Relaxed crystal structures

Rh28B12S (P3m1), no spin, relaxed in r2SCAN:
{"group": "P3m1", "cell": {"a": 7.603, "c": 9.583}, "sites": [["Rh", "1b", "1/3", "2/3", 0], ["Rh", "1b", "1/3", "2/3", 0.518], ["Rh", "1c", "2/3", "1/3", 0.26], ["Rh", "1c", "2/3", "1/3", 0.7643], ["Rh", "3d", 0.1395, 0.8605, 0.09], ["Rh", "3d", 0.1215, 0.8785, 0.5902], ["Rh", "3d", 0.864, 0.136, 0.352], ["Rh", "3d", 0.8751, 0.1249, 0.8394], ["Rh", "3d", 0.4557, 0.5443, 0.2719], ["Rh", "3d", 0.4562, 0.5438, 0.7685], ["Rh", "3d", 0.544, 0.456, 0.5236], ["Rh", "3d", 0.5446, 0.4554, 0.0182], ["B", "3d", 0.1953, 0.8047, 0.3995], ["B", "3d", 0.1862, 0.8138, 0.8806], ["B", "3d", 0.8118, 0.1882, 0.6425], ["B", "3d", 0.8056, 0.1944, 0.1373], ["S", "1a", 0, 0, 0.2174]]}

Rh7B3 (P63mc), relaxed in revTPSS:
{"group": "P6_3mc", "cell": {"a": 7.422, "c": 4.779}, "sites": [["Rh", "2b", "1/3", "2/3", 0], ["Rh", "6c", 0.1231, 0.8769, 0.1591], ["Rh", "6c", 0.4565, 0.5435, 0.5026], ["B", "6c", 0.1894, 0.8106, 0.7588]]}
